Relaxed crystal structures

Eu3SbBr3 (Pm-3m), relaxed in r2SCAN:
{"group": "Pm-3m", "cell": {"a": 6.313}, "sites": [["Eu", "3c", 0, 0.5, 0.5], ["Sb", "1b", 0.5, 0.5, 0.5], ["Br", "3d", 0.5, 0, 0]]}

Li4Eu3Sb4 (Immm), relaxed in r2SCAN:
{"group": "Immm", "cell": {"a": 15.507, "b": 7.466, "c": 4.7}, "sites": [["Eu", "2d", 0.5, 0, 0.5], ["Eu", "4e", 0.1277, 0, 0], ["Li", "8n", 0.325, 0.1913, 0], ["Sb", "4f", 0.2152, 0.5, 0], ["Sb", "4h", 0, 0.1992, 0.5]]}

Li4Sr3Sb4 (Immm), relaxed in r2SCAN:
{"group": "Immm", "cell": {"a": 15.872, "b": 7.526, "c": 4.826}, "sites": [["Sr", "2d", 0.5, 0, 0.5], ["Sr", "4e", 0.1306, 0, 0], ["Li", "8n", 0.3237, 0.1937, 0], ["Sb", "4f", 0.2135, 0.5, 0], ["Sb", "4h", 0, 0.1895, 0.5]]}

LiEuSb (P63/mmc), relaxed in r2SCAN:
{"group": "P6_3/mmc", "cell": {"a": 4.759, "c": 8.087}, "sites": [["Eu", "2a", 0, 0, 0], ["Li", "2c", "1/3", "2/3", 0.25], ["Sb", "2d", "1/3", "2/3", 0.75]]}

Li4Eu2InSb (R-3m), relaxed in r2SCAN:
{"group": "R-3m", "cell": {"a": 4.99, "c": 24.396}, "sites": [["Sb", "3a", 0, 0, 0], ["In", "3b", 0, 0, 0.5], ["Eu", "6c", 0, 0, 0.2496], ["Li", "6c", 0, 0, 0.1269], ["Li", "6c", 0, 0, 0.3775]]}

Li2EuSn (Fm-3m), relaxed in r2SCAN:
{"group": "Fm-3m", "cell": {"a": 7.034}, "sites": [["Sn", "4a", 0, 0, 0], ["Eu", "4b", 0.5, 0.5, 0.5], ["Li", "8c", 0.25, 0.25, 0.25]]}

Li2Eu2SbAs (P21/m), relaxed in r2SCAN:
{"group": "P2_1/m", "cell": {"a": 7.652, "b": 4.61, "c": 8.143, "beta": 89.53}, "sites": [["Eu", "2e", 0.0097, 0.25, 0.7202], ["Eu", "2e", 0.5031, 0.25, 0.8029], ["Li", "2e", 0.1589, 0.25, 0.0696], ["Li", "2e", 0.6657, 0.25, 0.4162], ["Sb", "2e", 0.2733, 0.25, 0.4041], ["As", "2e", 0.7745, 0.25, 0.0905]]}

Li2Eu2BiSb (P21/m), relaxed in r2SCAN:
{"group": "P2_1/m", "cell": {"a": 7.92, "b": 4.813, "c": 8.454, "beta": 90.29}, "sites": [["Eu", "2e", 0.0038, 0.25, 0.7061], ["Eu", "2e", 0.5057, 0.25, 0.7862], ["Li", "2e", 0.1642, 0.25, 0.0791], ["Li", "2e", 0.6591, 0.25, 0.4267], ["Sb", "2e", 0.2739, 0.25, 0.4077], ["Bi", "2e", 0.7729, 0.25, 0.0942]]}

LiEuSb (P63/mmc), relaxed in r2SCAN:
{"group": "P6_3/mmc", "cell": {"a": 4.706, "c": 16.774}, "sites": [["Eu", "2a", 0, 0, 0], ["Eu", "2b", 0, 0, 0.25], ["Li", "4f", "1/3", "2/3", 0.1152], ["Sb", "4f", "1/3", "2/3", 0.621]]}

Eu2ZnSb2 (Pmmn), relaxed in r2SCAN:
{"group": "Pmmn", "origin": 2, "cell": {"a": 8.231, "b": 4.537, "c": 8.017}, "sites": [["Eu", "4f", 0.0009, 0.25, 0.7347], ["Zn", "2a", 0.25, 0.25, 0.0899], ["Sb", "2a", 0.25, 0.25, 0.4145], ["Sb", "2b", 0.25, 0.75, 0.9138]]}
